Relaxed structures from a DFT study of these cases:
- (dimethylamino)trimethylsilane adsorbed on β-Si3N4(0001) with 6.0 Si-H and 6.0 NH per nm²
- the reaction N-H* + SiMe3(NMe2) → N-SiMe3* + HNMe2 (SiMe3(NMe2) = (dimethylamino)trimethylsilane) on β-Si3N4(0001) with 6.0 Si-H and 6.0 NH per nm²
- the reaction Si-H* + SiMe3(NMe2) → Si-NMe2* + SiHMe3 (SiMe3(NMe2) = (dimethylamino)trimethylsilane) on β-Si3N4(0001) with 6.0 Si-H and 6.0 NH per nm²
- the reaction Si-H* + SiMe3(NMe2) → Si-SiMe3* + HNMe2 (SiMe3(NMe2) = (dimethylamino)trimethylsilane) on β-Si3N4(0001) with 6.0 Si-H and 6.0 NH per nm²

They can include metastable forms and reference structures, such as a clean host or a free molecule. Learned potentials proposed many of the starting structures, and made any amorphous part.

A slab (C3H44N60Si46), relaxed in r2SCAN+rVV10 with the first 60 atoms held:
153
Lattice="13.1581 0 0 -6.5791 11.3953 0 0 0 27.5" pbc="T T F"
H 10.907 0.976 6
H 6.859 1.361 6
H 1.971 1.461 6
H 4.328 4.775 6
H 0.28 5.159 6
H 8.55 5.26 6
H -2.251 8.573 6
H 6.859 8.958 6
H 1.971 9.058 6
H 4.546 1.866 6.36
H -0.657 2.727 6.36
H 9.269 3.005 6.359
H -2.033 5.664 6.36
H 5.922 6.525 6.36
H 2.689 6.803 6.359
H 4.546 9.463 6.36
H -0.657 10.323 6.36
H -3.89 10.602 6.359
N 8.772 0 7.197
Si 10.487 0.212 7.197
Si 7.731 1.379 7.197
Si 1.52 2.207 7.197
N -0.203 2.392 7.197
N 4.609 2.426 7.197
N 8.752 2.779 7.197
N 2.193 3.798 7.197
Si 3.908 4.011 7.197
Si 1.152 5.177 7.197
Si 8.099 6.006 7.197
N -1.97 6.225 7.197
N 6.376 6.191 7.197
N 2.173 6.577 7.197
N -4.386 7.597 7.197
Si -2.672 7.809 7.197
Si 7.731 8.975 7.197
Si 1.52 9.804 7.197
N -0.203 9.989 7.197
N 4.609 10.023 7.197
N -4.406 10.375 7.197
N 4.386 0 8.649
N 10.985 1.02 8.649
N 1.97 1.372 8.649
N 6.783 1.406 8.649
Si 5.059 1.591 8.649
Si -1.152 2.42 8.649
Si 9.251 3.586 8.649
N -2.193 3.799 8.649
N 4.406 4.818 8.649
N 0.203 5.205 8.649
N 8.549 5.171 8.649
Si -1.52 5.389 8.649
Si 5.427 6.218 8.649
Si 2.672 7.384 8.649
N 4.386 7.597 8.649
N -2.173 8.617 8.649
N 1.97 8.969 8.649
N 6.782 9.003 8.649
Si 5.059 9.188 8.649
Si -1.152 10.017 8.649
Si -3.908 11.183 8.649
N 8.772 0.002 10.102
Si 10.485 0.203 10.088
Si 7.746 1.393 10.086
Si 1.509 2.216 10.091
N -0.219 2.398 10.105
N 4.614 2.418 10.1
N 8.765 2.798 10.138
N 2.192 3.803 10.109
Si 3.907 4.003 10.092
Si 1.156 5.185 10.095
Si 8.09 5.999 10.095
N -1.967 6.211 10.103
N 6.362 6.189 10.102
N 2.179 6.588 10.102
N 8.77 7.59 10.115
Si -2.671 7.799 10.092
Si 7.741 8.981 10.093
Si 1.511 9.811 10.089
N -0.215 9.993 10.099
N 4.613 10.011 10.1
N -4.397 10.388 10.104
N 10.955 1.031 11.521
N 1.993 1.401 11.526
N 6.788 1.385 11.51
N 4.385 4.824 11.53
N 0.204 5.181 11.531
N 8.553 5.18 11.543
N -2.199 8.638 11.52
N 1.985 8.985 11.524
N 6.79 8.994 11.529
Si 5.075 1.599 11.564
Si -1.163 2.412 11.57
Si -1.514 5.391 11.571
Si 5.419 6.205 11.565
Si 2.663 7.398 11.564
Si 5.074 9.185 11.56
Si -1.157 10.013 11.561
Si -3.912 11.208 11.563
N 4.389 0.009 11.682
Si 9.225 3.583 11.655
N 10.955 3.798 11.707
N 4.386 7.595 11.676
N -0.14 2.353 12.948
N -1.975 6.32 12.939
N 2.114 6.543 12.948
N -0.139 9.96 12.943
N 4.602 10.083 12.941
Si 10.483 0.252 12.988
Si 7.691 1.329 12.974
Si 1.565 2.199 13.002
N 4.614 2.506 12.95
Si 3.892 4.061 13.004
Si 1.115 5.148 13.005
Si 8.149 6.048 12.979
N 6.439 6.18 12.951
Si -2.679 7.879 12.995
Si 7.696 8.981 13.002
Si 1.567 9.793 12.994
N -4.47 10.373 12.953
N 8.779 0 13.12
N 8.683 2.749 13.108
N -4.384 7.642 13.138
N 2.191 3.803 13.152
H 4.577 1.953 13.797
H -0.601 2.61 13.811
H -1.995 5.79 13.8
H 5.994 6.554 13.78
H 2.61 6.783 13.796
H 4.567 9.539 13.793
H -0.592 10.283 13.788
H -3.97 10.613 13.799
H 11.001 1.027 14.126
H 6.718 1.29 14.087
H 8.656 5.294 14.123
H 2.014 1.406 14.168
H 4.358 4.854 14.163
H 0.203 5.166 14.169
H -2.21 8.661 14.161
H 2.015 9.007 14.166
H 6.784 8.982 14.169
H -2.053 3.974 14.407
H 6.619 4.208 14.758
Si 8.845 3.06 14.864
C 10.459 3.931 15.285
C 7.294 3.884 15.551
H -2.843 4.947 15.657
H 9.814 0.895 15.816
H 8.046 0.855 15.858
C 8.919 1.502 15.931
H 10.989 3.367 16.056
H 6.751 3.176 16.184
H 7.536 4.757 16.162
H 8.928 1.909 16.95

A slab (C3H44N60Si46), relaxed in r2SCAN+rVV10 with the first 60 atoms held:
153
Lattice="13.1581 0 0 -6.5791 11.3953 0 0 0 27.5" pbc="T T F"
H 10.907 0.976 6
H 6.859 1.361 6
H 1.971 1.461 6
H 4.328 4.775 6
H 0.28 5.159 6
H 8.55 5.26 6
H -2.251 8.573 6
H 6.859 8.958 6
H 1.971 9.058 6
H 4.546 1.866 6.36
H -0.657 2.727 6.36
H 9.268 3.005 6.359
H -2.033 5.664 6.36
H 5.922 6.525 6.36
H 2.69 6.803 6.359
H 4.546 9.463 6.36
H -0.657 10.323 6.36
H -3.89 10.602 6.359
N 8.772 0 7.197
Si 10.487 0.212 7.197
Si 7.731 1.378 7.197
Si 1.52 2.207 7.197
N -0.203 2.392 7.197
N 4.609 2.426 7.197
N 8.752 2.779 7.197
N 2.193 3.798 7.197
Si 3.908 4.011 7.197
Si 1.152 5.177 7.197
Si 8.099 6.006 7.197
N -1.97 6.225 7.197
N 6.376 6.19 7.197
N 2.173 6.577 7.197
N -4.386 7.597 7.197
Si -2.672 7.809 7.197
Si 7.731 8.975 7.197
Si 1.52 9.804 7.197
N -0.203 9.989 7.197
N 4.609 10.023 7.197
N -4.406 10.375 7.197
N 4.386 0 8.649
N 10.985 1.02 8.649
N 1.97 1.372 8.649
N 6.782 1.406 8.649
Si 5.059 1.591 8.649
Si -1.152 2.42 8.649
Si 9.251 3.586 8.649
N -2.193 3.798 8.649
N 4.406 4.818 8.649
N 0.203 5.205 8.649
N 8.549 5.171 8.649
Si -1.52 5.39 8.649
Si 5.427 6.218 8.649
Si 2.672 7.384 8.649
N 4.386 7.597 8.649
N -2.173 8.617 8.649
N 1.97 8.969 8.649
N 6.782 9.003 8.649
Si 5.059 9.188 8.649
Si -1.152 10.017 8.649
Si -3.908 11.183 8.649
N 8.771 0.002 10.102
Si 10.485 0.203 10.088
Si 7.746 1.393 10.086
Si 1.509 2.217 10.091
N -0.219 2.399 10.105
N 4.614 2.417 10.1
N 8.765 2.798 10.138
N 2.192 3.803 10.109
Si 3.907 4.003 10.093
Si 1.156 5.185 10.095
Si 8.089 5.999 10.096
N -1.968 6.211 10.103
N 6.362 6.189 10.102
N 2.18 6.588 10.102
N 8.77 7.591 10.116
Si -2.671 7.8 10.092
Si 7.741 8.981 10.094
Si 1.511 9.811 10.09
N -0.216 9.994 10.099
N 4.613 10.011 10.1
N -4.397 10.388 10.104
N 10.955 1.031 11.522
N 1.993 1.401 11.526
N 6.788 1.386 11.511
N 4.385 4.824 11.53
N 0.204 5.181 11.532
N 8.552 5.18 11.543
N -2.198 8.637 11.521
N 1.985 8.985 11.525
N 6.789 8.994 11.53
Si 5.075 1.599 11.564
Si -1.164 2.412 11.57
Si -1.514 5.391 11.571
Si 5.418 6.206 11.565
Si 2.663 7.398 11.564
Si 5.074 9.185 11.56
Si -1.157 10.012 11.561
Si -3.911 11.209 11.563
N 4.389 0.009 11.682
Si 9.225 3.584 11.656
N 10.955 3.798 11.707
N 4.386 7.595 11.676
N -0.14 2.351 12.948
N -1.977 6.318 12.94
N 2.113 6.543 12.948
N -0.139 9.96 12.944
N 4.602 10.083 12.941
Si 10.483 0.252 12.988
Si 7.691 1.33 12.975
Si 1.565 2.199 13.002
N 4.614 2.506 12.951
Si 3.891 4.061 13.004
Si 1.115 5.148 13.005
Si 8.147 6.048 12.979
N 6.438 6.181 12.951
Si -2.679 7.878 12.996
Si 7.696 8.981 13.002
Si 1.567 9.794 12.994
N -4.469 10.373 12.953
N 8.779 0.001 13.12
N 8.685 2.75 13.109
N -4.385 7.642 13.138
N 2.191 3.803 13.152
H 4.575 1.953 13.797
H -0.603 2.598 13.813
H -2.003 5.784 13.798
H 5.992 6.552 13.78
H 2.611 6.782 13.795
H 4.567 9.539 13.793
H -0.592 10.283 13.788
H -3.97 10.613 13.799
H 11.002 1.027 14.125
H 6.719 1.292 14.089
H 8.649 5.294 14.123
H 2.014 1.406 14.168
H 4.357 4.855 14.163
H 0.202 5.166 14.169
H -2.211 8.66 14.162
H 2.015 9.008 14.166
H 6.784 8.984 14.168
H -2.034 3.954 14.437
H 6.612 4.196 14.757
Si 8.845 3.064 14.865
C 10.451 3.946 15.296
C 7.289 3.879 15.551
H -2.858 4.977 15.623
H 8.071 0.841 15.844
H 9.837 0.916 15.828
C 8.929 1.505 15.932
H 10.955 3.412 16.105
H 6.752 3.17 16.187
H 7.526 4.756 16.159
H 8.916 1.91 16.951

A slab (C2H41N61Si45), relaxed in r2SCAN+rVV10 with the first 60 atoms held:
149
Lattice="13.1581 0 0 -6.5791 11.3953 0 0 0 27.5" pbc="T T F"
H 10.907 0.976 6
H 6.859 1.361 6
H 1.971 1.461 6
H 4.328 4.775 6
H 0.28 5.159 6
H 8.55 5.26 6
H -2.251 8.573 6
H 6.859 8.958 6
H 1.971 9.058 6
H 4.546 1.866 6.36
H -0.657 2.727 6.36
H 9.269 3.005 6.359
H -2.033 5.664 6.36
H 5.922 6.525 6.36
H 2.689 6.803 6.359
H 4.546 9.463 6.36
H -0.657 10.323 6.36
H -3.89 10.602 6.359
N 8.772 0 7.197
Si 10.487 0.212 7.197
Si 7.731 1.379 7.197
Si 1.52 2.207 7.197
N -0.203 2.392 7.197
N 4.609 2.426 7.197
N 8.752 2.779 7.197
N 2.193 3.798 7.197
Si 3.908 4.011 7.197
Si 1.152 5.177 7.197
Si 8.099 6.006 7.197
N -1.97 6.225 7.197
N 6.376 6.191 7.197
N 2.173 6.577 7.197
N -4.386 7.597 7.197
Si -2.672 7.809 7.197
Si 7.731 8.975 7.197
Si 1.52 9.804 7.197
N -0.203 9.989 7.197
N 4.609 10.023 7.197
N -4.406 10.375 7.197
N 4.386 0 8.649
N 10.985 1.02 8.649
N 1.97 1.372 8.649
N 6.783 1.406 8.649
Si 5.059 1.591 8.649
Si -1.152 2.42 8.649
Si 9.251 3.586 8.649
N -2.193 3.799 8.649
N 4.406 4.818 8.649
N 0.203 5.205 8.649
N 8.549 5.171 8.649
Si -1.52 5.389 8.649
Si 5.427 6.218 8.649
Si 2.672 7.384 8.649
N 4.386 7.597 8.649
N -2.173 8.617 8.649
N 1.97 8.969 8.649
N 6.782 9.003 8.649
Si 5.059 9.188 8.649
Si -1.152 10.017 8.649
Si -3.908 11.183 8.649
N 8.769 0.002 10.109
Si 10.485 0.202 10.091
Si 7.739 1.388 10.094
Si 1.51 2.213 10.09
N -0.217 2.394 10.101
N 4.614 2.414 10.102
N 8.76 2.793 10.104
N 2.188 3.801 10.113
Si 3.905 4.001 10.093
Si 1.153 5.188 10.115
Si 8.087 6.009 10.094
N -1.954 6.211 10.105
N 6.361 6.191 10.102
N 2.179 6.591 10.102
N -4.385 7.595 10.111
Si -2.667 7.795 10.092
Si 7.742 8.981 10.093
Si 1.508 9.811 10.09
N -0.219 9.988 10.104
N 4.615 10.013 10.1
N -4.395 10.385 10.102
N 10.955 1.024 11.528
N 1.988 1.387 11.523
N 6.791 1.389 11.534
N 4.381 4.821 11.532
N 8.555 5.188 11.534
N -2.2 8.62 11.531
N 1.986 8.993 11.528
N 6.792 8.992 11.531
Si 5.075 1.592 11.567
Si -1.164 2.403 11.561
Si 9.244 3.605 11.567
N 0.224 5.201 11.584
Si -1.496 5.389 11.575
Si 5.417 6.203 11.566
Si 2.674 7.408 11.555
Si 5.079 9.193 11.563
Si -1.161 9.999 11.568
Si -3.913 11.196 11.565
N -2.191 3.799 11.678
N 4.394 7.603 11.67
N -2.19 11.394 11.686
N -0.149 2.339 12.94
N -2.023 6.286 12.936
N 2.151 6.554 12.94
N 4.601 10.092 12.947
Si 10.473 0.257 13.002
Si 7.701 1.355 13.006
Si 1.557 2.193 12.99
N 4.601 2.493 12.95
N 8.7 2.746 12.953
Si 3.888 4.052 13.004
Si 8.135 5.997 13.007
N 6.428 6.159 12.953
Si -2.705 7.853 12.999
Si 7.692 8.955 13.008
Si 1.568 9.798 13
N -0.142 9.946 12.954
N -4.46 10.342 12.952
N 2.185 3.792 13.147
Si 1.151 5.173 13.073
N 8.77 0.005 13.158
N 8.754 7.604 13.161
H 4.542 1.935 13.792
H -0.62 2.608 13.792
H 9.205 2.983 13.797
H -2.031 5.732 13.782
H 5.972 6.483 13.795
H 2.654 6.806 13.781
H 4.556 9.537 13.792
H -0.591 10.298 13.79
H -3.952 10.576 13.795
H 10.943 1.043 14.167
H 2.002 1.398 14.16
H 6.784 1.367 14.169
H 4.352 4.836 14.171
H 8.58 5.2 14.172
H -2.226 8.639 14.16
H 2.019 8.999 14.163
H 6.773 8.976 14.169
H 0.052 7.378 14.389
N 0.342 5.303 14.587
C -0.012 6.597 15.144
H 0.794 3.371 15.298
H -1.035 6.602 15.543
C 0.203 4.246 15.564
H -0.846 3.934 15.703
H 0.66 6.858 15.975
H 0.564 4.585 16.543

A slab (C2H41N61Si45), relaxed in r2SCAN+rVV10 with the first 60 atoms held:
149
Lattice="13.1581 0 0 -6.5791 11.3953 0 0 0 27.5" pbc="T T F"
H 10.907 0.976 6
H 6.859 1.361 6
H 1.971 1.461 6
H 4.328 4.775 6
H 0.28 5.159 6
H 8.55 5.26 6
H -2.251 8.573 6
H 6.859 8.958 6
H 1.971 9.058 6
H 4.546 1.866 6.36
H -0.657 2.727 6.36
H 9.268 3.005 6.359
H -2.033 5.664 6.36
H 5.922 6.525 6.36
H 2.69 6.803 6.359
H 4.546 9.463 6.36
H -0.657 10.323 6.36
H -3.89 10.602 6.359
N 8.772 0 7.197
Si 10.487 0.212 7.197
Si 7.731 1.378 7.197
Si 1.52 2.207 7.197
N -0.203 2.392 7.197
N 4.609 2.426 7.197
N 8.752 2.779 7.197
N 2.193 3.798 7.197
Si 3.908 4.011 7.197
Si 1.152 5.177 7.197
Si 8.099 6.006 7.197
N -1.97 6.225 7.197
N 6.376 6.19 7.197
N 2.173 6.577 7.197
N -4.386 7.597 7.197
Si -2.672 7.809 7.197
Si 7.731 8.975 7.197
Si 1.52 9.804 7.197
N -0.203 9.989 7.197
N 4.609 10.023 7.197
N -4.406 10.375 7.197
N 4.386 0 8.649
N 10.985 1.02 8.649
N 1.97 1.372 8.649
N 6.782 1.406 8.649
Si 5.059 1.591 8.649
Si -1.152 2.42 8.649
Si 9.251 3.586 8.649
N -2.193 3.798 8.649
N 4.406 4.818 8.649
N 0.203 5.205 8.649
N 8.549 5.171 8.649
Si -1.52 5.39 8.649
Si 5.427 6.218 8.649
Si 2.672 7.384 8.649
N 4.386 7.597 8.649
N -2.173 8.617 8.649
N 1.97 8.969 8.649
N 6.782 9.003 8.649
Si 5.059 9.188 8.649
Si -1.152 10.017 8.649
Si -3.908 11.183 8.649
N 8.769 0.002 10.109
Si 10.485 0.202 10.091
Si 7.738 1.389 10.094
Si 1.51 2.213 10.091
N -0.218 2.395 10.101
N 4.614 2.414 10.103
N 8.759 2.793 10.104
N 2.188 3.801 10.114
Si 3.905 4.001 10.094
Si 1.152 5.188 10.115
Si 8.087 6.008 10.094
N -1.956 6.21 10.106
N 6.361 6.19 10.103
N 2.18 6.591 10.102
N -4.385 7.595 10.112
Si -2.668 7.795 10.093
Si 7.741 8.982 10.093
Si 1.508 9.811 10.091
N -0.219 9.989 10.104
N 4.614 10.013 10.101
N -4.395 10.386 10.102
N 10.957 1.023 11.529
N 1.986 1.386 11.524
N 6.791 1.389 11.534
N 4.382 4.821 11.533
N 8.556 5.188 11.534
N -2.202 8.622 11.531
N 1.986 8.992 11.528
N 6.792 8.992 11.531
Si 5.075 1.592 11.568
Si -1.163 2.403 11.561
Si 9.245 3.605 11.567
N 0.223 5.201 11.585
Si -1.497 5.389 11.576
Si 5.418 6.203 11.566
Si 2.675 7.408 11.555
Si 5.078 9.193 11.563
Si -1.161 9.999 11.568
Si -3.913 11.196 11.565
N 4.389 -0.001 11.687
N -2.19 3.798 11.677
N 4.394 7.603 11.67
N -0.149 2.342 12.942
N -2.022 6.287 12.936
N 2.152 6.554 12.94
N 4.602 10.092 12.948
Si 10.473 0.258 13.003
Si 7.701 1.355 13.007
Si 1.557 2.193 12.991
N 4.602 2.493 12.951
N 8.701 2.746 12.953
Si 3.889 4.052 13.004
Si 8.136 5.996 13.008
N 6.429 6.158 12.953
Si -2.704 7.853 12.999
Si 7.692 8.955 13.008
Si 1.568 9.798 13.001
N -0.142 9.946 12.954
N -4.461 10.343 12.953
N 2.186 3.792 13.147
Si 1.152 5.172 13.072
N 8.77 0.005 13.158
N 8.754 7.604 13.16
H 4.544 1.935 13.793
H -0.615 2.642 13.787
H 9.205 2.984 13.797
H -1.979 5.747 13.79
H 5.972 6.479 13.796
H 2.654 6.808 13.781
H 4.557 9.537 13.792
H -0.591 10.298 13.79
H -3.953 10.577 13.796
H 10.943 1.043 14.168
H 2.004 1.399 14.16
H 6.784 1.367 14.17
H 4.353 4.836 14.171
H 8.58 5.2 14.174
H -2.224 8.636 14.161
H 2.019 8.999 14.163
H 6.773 8.975 14.169
H 0.025 7.371 14.372
N 0.331 5.298 14.582
C 0.001 6.6 15.139
H 0.803 3.366 15.286
C 0.271 4.265 15.594
H -1.002 6.603 15.588
H -0.765 3.991 15.848
H 0.71 6.875 15.933
H 0.747 4.609 16.522

A slab (H36N60Si45), relaxed in r2SCAN+rVV10 with the first 60 atoms held:
141
Lattice="13.1581 0 0 -6.5791 11.3953 0 0 0 27.5" pbc="T T F"
H 10.907 0.976 6
H 6.859 1.361 6
H 1.971 1.461 6
H 4.328 4.775 6
H 0.28 5.159 6
H 8.55 5.26 6
H -2.251 8.573 6
H 6.859 8.958 6
H 1.971 9.058 6
H 4.546 1.866 6.36
H -0.657 2.727 6.36
H 9.268 3.005 6.359
H -2.033 5.664 6.36
H 5.922 6.525 6.36
H 2.69 6.803 6.359
H 4.546 9.463 6.36
H -0.657 10.323 6.36
H -3.89 10.602 6.359
N 8.772 0 7.197
Si 10.487 0.212 7.197
Si 7.731 1.378 7.197
Si 1.52 2.207 7.197
N -0.203 2.392 7.197
N 4.609 2.426 7.197
N 8.752 2.779 7.197
N 2.193 3.798 7.197
Si 3.908 4.011 7.197
Si 1.152 5.177 7.197
Si 8.099 6.006 7.197
N -1.97 6.225 7.197
N 6.376 6.19 7.197
N 2.173 6.577 7.197
N -4.386 7.597 7.197
Si -2.672 7.809 7.197
Si 7.731 8.975 7.197
Si 1.52 9.804 7.197
N -0.203 9.989 7.197
N 4.609 10.023 7.197
N -4.406 10.375 7.197
N 4.386 0 8.649
N 10.985 1.02 8.649
N 1.97 1.372 8.649
N 6.782 1.406 8.649
Si 5.059 1.591 8.649
Si -1.152 2.42 8.649
Si 9.251 3.586 8.649
N -2.193 3.798 8.649
N 4.406 4.818 8.649
N 0.203 5.205 8.649
N 8.549 5.171 8.649
Si -1.52 5.39 8.649
Si 5.427 6.218 8.649
Si 2.672 7.384 8.649
N 4.386 7.597 8.649
N -2.173 8.617 8.649
N 1.97 8.969 8.649
N 6.782 9.003 8.649
Si 5.059 9.188 8.649
Si -1.152 10.017 8.649
Si -3.908 11.183 8.649
N 8.772 0 10.112
Si 10.488 0.202 10.094
Si 7.739 1.386 10.094
Si 1.509 2.211 10.094
N -0.218 2.393 10.103
N 4.616 2.413 10.104
N 8.76 2.791 10.104
N 2.193 3.798 10.112
Si 3.909 4 10.094
Si 1.16 5.184 10.094
Si 8.088 6.01 10.094
N -1.964 6.211 10.104
N 6.361 6.191 10.104
N 2.182 6.589 10.103
N -4.386 7.597 10.111
Si -2.67 7.799 10.094
Si 7.739 8.983 10.094
Si 1.509 9.809 10.094
N -0.218 9.991 10.104
N 4.615 10.01 10.104
N -4.398 10.388 10.104
N 10.964 1.022 11.533
N 1.981 1.39 11.533
N 6.792 1.387 11.533
N 4.384 4.82 11.533
N 0.213 5.186 11.533
N 8.561 5.189 11.533
N -2.195 8.619 11.533
N 1.982 8.987 11.533
N 6.792 8.984 11.533
Si 5.077 1.59 11.568
Si -1.161 2.405 11.568
Si 9.243 3.601 11.568
Si -1.503 5.389 11.568
Si 5.418 6.203 11.568
Si 2.664 7.4 11.568
Si 5.076 9.187 11.568
Si -1.161 10.003 11.568
Si -3.916 11.198 11.568
N 4.386 0 11.683
N -2.193 3.799 11.683
N 4.386 7.597 11.683
Si 10.475 0.254 13.007
Si 7.701 1.348 13.007
Si 1.561 2.197 13.007
N -0.145 2.365 12.952
N 4.604 2.492 12.952
N 8.698 2.742 12.952
Si 3.896 4.052 13.007
Si 1.122 5.147 13.006
Si 8.14 5.995 13.007
N 6.435 6.161 12.952
N -1.974 6.291 12.952
N 2.119 6.541 12.952
Si -2.683 7.851 13.006
Si 7.701 8.945 13.007
Si 1.561 9.793 13.007
N -0.144 9.96 12.952
N 4.605 10.089 12.952
N -4.461 10.339 12.952
N 8.772 0 13.157
N 2.193 3.799 13.158
N -4.386 7.597 13.157
H 4.555 1.936 13.796
H -0.597 2.702 13.792
H 9.2 2.979 13.797
H -2.024 5.736 13.796
H 5.978 6.48 13.797
H 2.626 6.774 13.796
H 4.557 9.534 13.797
H -0.602 10.273 13.798
H -3.955 10.574 13.796
H 10.945 1.04 14.17
H 2.008 1.397 14.169
H 6.785 1.362 14.17
H 4.366 4.839 14.17
H 0.205 5.16 14.169
H 8.586 5.195 14.17
H -2.213 8.637 14.169
H 2.007 8.993 14.17
H 6.785 8.959 14.169

A slab (C3H44N60Si46), relaxed in r2SCAN+rVV10 with the first 60 atoms held:
153
Lattice="13.1581 0 0 -6.5791 11.3953 0 0 0 27.5" pbc="T T F"
H 10.907 0.976 6
H 6.859 1.361 6
H 1.971 1.461 6
H 4.328 4.775 6
H 0.28 5.159 6
H 8.55 5.26 6
H -2.251 8.573 6
H 6.859 8.958 6
H 1.971 9.058 6
H 4.546 1.866 6.36
H -0.657 2.727 6.36
H 9.268 3.005 6.359
H -2.033 5.664 6.36
H 5.922 6.525 6.36
H 2.69 6.803 6.359
H 4.546 9.463 6.36
H -0.657 10.323 6.36
H -3.89 10.602 6.359
N 8.772 0 7.197
Si 10.487 0.212 7.197
Si 7.731 1.378 7.197
Si 1.52 2.207 7.197
N -0.203 2.392 7.197
N 4.609 2.426 7.197
N 8.752 2.779 7.197
N 2.193 3.798 7.197
Si 3.908 4.011 7.197
Si 1.152 5.177 7.197
Si 8.099 6.006 7.197
N -1.97 6.225 7.197
N 6.376 6.19 7.197
N 2.173 6.577 7.197
N -4.386 7.597 7.197
Si -2.672 7.809 7.197
Si 7.731 8.975 7.197
Si 1.52 9.804 7.197
N -0.203 9.989 7.197
N 4.609 10.023 7.197
N -4.406 10.375 7.197
N 4.386 0 8.649
N 10.985 1.02 8.649
N 1.97 1.372 8.649
N 6.782 1.406 8.649
Si 5.059 1.591 8.649
Si -1.152 2.42 8.649
Si 9.251 3.586 8.649
N -2.193 3.798 8.649
N 4.406 4.818 8.649
N 0.203 5.205 8.649
N 8.549 5.171 8.649
Si -1.52 5.39 8.649
Si 5.427 6.218 8.649
Si 2.672 7.384 8.649
N 4.386 7.597 8.649
N -2.173 8.617 8.649
N 1.97 8.969 8.649
N 6.782 9.003 8.649
Si 5.059 9.188 8.649
Si -1.152 10.017 8.649
Si -3.908 11.183 8.649
N 8.771 0 10.111
Si 10.487 0.203 10.093
Si 7.738 1.386 10.094
Si 1.51 2.213 10.093
N -0.219 2.397 10.104
N 4.614 2.413 10.103
N 8.759 2.792 10.104
N 2.188 3.801 10.111
Si 3.905 4.001 10.093
Si 1.154 5.187 10.108
Si 8.088 6.01 10.093
N -1.963 6.21 10.103
N 6.361 6.193 10.103
N 2.18 6.59 10.104
N -4.385 7.596 10.113
Si -2.668 7.796 10.091
Si 7.74 8.982 10.094
Si 1.51 9.808 10.093
N -0.217 9.99 10.103
N 4.616 10.013 10.102
N -4.395 10.385 10.102
N 10.957 1.027 11.531
N 1.987 1.387 11.526
N 6.79 1.386 11.533
N 4.385 4.822 11.528
N 8.556 5.189 11.535
N -2.189 8.615 11.527
N 1.984 8.988 11.532
N 6.792 8.987 11.533
Si 5.075 1.591 11.568
Si -1.163 2.408 11.566
Si 9.239 3.601 11.569
N 0.209 5.203 11.559
Si -1.505 5.394 11.573
Si 5.416 6.204 11.565
Si 2.667 7.4 11.566
Si 5.077 9.191 11.566
Si -1.158 10.001 11.568
Si -3.914 11.196 11.566
N 10.961 3.803 11.69
N 4.389 7.601 11.677
N -2.191 11.393 11.685
N -0.144 2.348 12.943
N 4.605 10.093 12.95
Si 10.473 0.257 13.004
Si 7.697 1.349 13.007
Si 1.562 2.197 12.995
N 4.607 2.496 12.951
N 8.694 2.743 12.955
Si 3.888 4.054 12.999
Si 8.129 5.996 13.005
N 6.426 6.16 12.954
N -1.993 6.292 12.962
N 2.139 6.54 12.951
Si -2.696 7.862 12.998
Si 7.696 8.949 13.007
Si 1.566 9.795 13.004
N -0.142 9.951 12.955
N -4.459 10.338 12.951
N 2.19 3.794 13.126
Si 1.104 5.159 13.062
N 8.771 0.002 13.158
N 8.763 7.596 13.159
H -2.259 5.688 13.73
H 4.56 1.944 13.798
H -0.618 2.589 13.802
H 9.209 2.964 13.797
H 5.968 6.483 13.797
H 2.646 6.791 13.791
H 4.555 9.539 13.794
H -0.595 10.29 13.795
H -3.944 10.565 13.791
H -2.244 8.683 14.14
H 10.942 1.045 14.167
H 2.001 1.402 14.167
H 6.781 1.358 14.169
H 4.353 4.838 14.166
H 8.588 5.198 14.167
H 2.018 8.997 14.167
H 6.78 8.965 14.17
H -2.053 4.007 14.913
H 0.047 7.754 15.07
Si 0.149 5.26 15.221
C -1.247 4.055 15.651
C -0.362 6.995 15.739
H -1.446 7.116 15.743
H -0.871 3.038 15.794
H 1.952 3.753 16.086
H 2.462 5.435 16.17
C 1.609 4.765 16.308
H -1.696 4.358 16.601
H -0.002 7.198 16.751
H 1.324 4.81 17.363
